Relaxed crystal structures

InSbS (C2/m), relaxed in r2SCAN+rVV10:
{"group": "C2/m", "cell": {"a": 12.235, "b": 3.984, "c": 7.87, "beta": 112.81}, "sites": [["In", "4i", 0.176, 0, 0.1063], ["Sb", "4i", 0.1584, 0, 0.448], ["S", "4i", 0.3891, 0, 0.1122]]}

ReTeS (F-43m), relaxed in r2SCAN+rVV10:
{"group": "F-43m", "cell": {"a": 10.078}, "sites": [["Re", "16e", 0.5975, 0.5975, 0.5975], ["Te", "16e", 0.8728, 0.8728, 0.8728], ["S", "16e", 0.3706, 0.3706, 0.3706]]}

CdSeS (P213), relaxed in r2SCAN+rVV10:
{"group": "P2_13", "cell": {"a": 6.478}, "sites": [["Cd", "4a", 0.989, 0.989, 0.989], ["Se", "4a", 0.6024, 0.6024, 0.6024], ["S", "4a", 0.4035, 0.4035, 0.4035]]}

HgSeS (P213), relaxed in r2SCAN+rVV10:
{"group": "P2_13", "cell": {"a": 6.569}, "sites": [["Hg", "4a", 0.9895, 0.9895, 0.9895], ["Se", "4a", 0.6012, 0.6012, 0.6012], ["S", "4a", 0.4065, 0.4065, 0.4065]]}

TlCuS (P4/nmm), relaxed in r2SCAN+rVV10:
{"group": "P4/nmm", "origin": 2, "cell": {"a": 3.853, "c": 8.274}, "sites": [["Cu", "2a", 0.75, 0.25, 0], ["S", "2c", 0.25, 0.25, 0.1706], ["Tl", "2c", 0.25, 0.25, 0.6583]]}

PbPtS (P213), relaxed in r2SCAN+rVV10:
{"group": "P2_13", "cell": {"a": 6.24}, "sites": [["Pt", "4a", 0.9778, 0.9778, 0.9778], ["Pb", "4a", 0.629, 0.629, 0.629], ["S", "4a", 0.3795, 0.3795, 0.3795]]}

PdSnS (P213), relaxed in r2SCAN+rVV10:
{"group": "P2_13", "cell": {"a": 6.145}, "sites": [["Pd", "4a", 0.9885, 0.9885, 0.9885], ["Sn", "4a", 0.6162, 0.6162, 0.6162], ["S", "4a", 0.3784, 0.3784, 0.3784]]}

PdGeS (P213), relaxed in r2SCAN+rVV10:
{"group": "P2_13", "cell": {"a": 5.895}, "sites": [["Pd", "4a", 1.0001, 1.0001, 1.0001], ["Ge", "4a", 0.6102, 0.6102, 0.6102], ["S", "4a", 0.3836, 0.3836, 0.3836]]}

NiGeS (P213), relaxed in r2SCAN+rVV10:
{"group": "P2_13", "cell": {"a": 5.602}, "sites": [["Ni", "4a", 0.9909, 0.9909, 0.9909], ["Ge", "4a", 0.6176, 0.6176, 0.6176], ["S", "4a", 0.3774, 0.3774, 0.3774]]}

NiGeS (Pbca), relaxed in r2SCAN+rVV10:
{"group": "Pbca", "cell": {"a": 5.611, "b": 5.644, "c": 11.203}, "sites": [["Ni", "8c", 0.0056, 0.1934, 0.1342], ["Ge", "8c", 0.1271, 0.1821, 0.9333], ["S", "8c", 0.1207, 0.5737, 0.1786]]}

NiGeS (Pmn21), relaxed in r2SCAN+rVV10:
{"group": "Pmn2_1", "cell": {"a": 3.442, "b": 4.682, "c": 5.583}, "sites": [["Ni", "2a", 0, 0.731, 0.995], ["Ge", "2a", 0, 0.954, 0.3713], ["S", "2a", 0, 0.5544, 0.6228]]}

NiGeS (Pca21), relaxed in r2SCAN+rVV10:
{"group": "Pca2_1", "cell": {"a": 5.598, "b": 5.63, "c": 5.574}, "sites": [["Ni", "4a", 0.9941, 0.2631, 0], ["Ge", "4a", 0.6185, 0.8723, 0.6147], ["S", "4a", 0.3798, 0.6306, 0.3777]]}
